Relaxed crystal structures

Zn3TeS2 (Imm2), relaxed in HSE06:
{"group": "Imm2", "cell": {"a": 4.011, "b": 12.029, "c": 5.64}, "sites": [["Te", "2a", 0, 0, 0], ["S", "4d", 0, 0.3299, 0.9963], ["Zn", "2b", 0, 0.5, 0.2056], ["Zn", "4d", 0, 0.1805, 0.2664]]}
